Relaxed crystal structures

RbAu4In6 (P-6m2), relaxed in r2SCAN:
{"group": "P-6m2", "cell": {"a": 8.13, "c": 4.536}, "sites": [["Rb", "1a", 0, 0, 0], ["Au", "1c", "1/3", "2/3", 0], ["Au", "3k", 0.7944, 0.2056, 0.5], ["In", "3j", 0.535, 0.465, 0], ["In", "3k", 0.1974, 0.8026, 0.5]]}

YbAuIn (P-62m), relaxed in r2SCAN:
{"group": "P-62m", "cell": {"a": 7.733, "c": 3.998}, "sites": [["Yb", "3f", 0.4061, 0, 0], ["Au", "1a", 0, 0, 0], ["Au", "2d", "1/3", "2/3", 0.5], ["In", "3g", 0.7397, 0, 0.5]]}

CeAuIn (P-62m), relaxed in r2SCAN:
{"group": "P-62m", "cell": {"a": 7.766, "c": 4.269}, "sites": [["Ce", "3f", 0.4146, 0, 0], ["Au", "1a", 0, 0, 0], ["Au", "2d", "1/3", "2/3", 0.5], ["In", "3g", 0.7523, 0, 0.5]]}
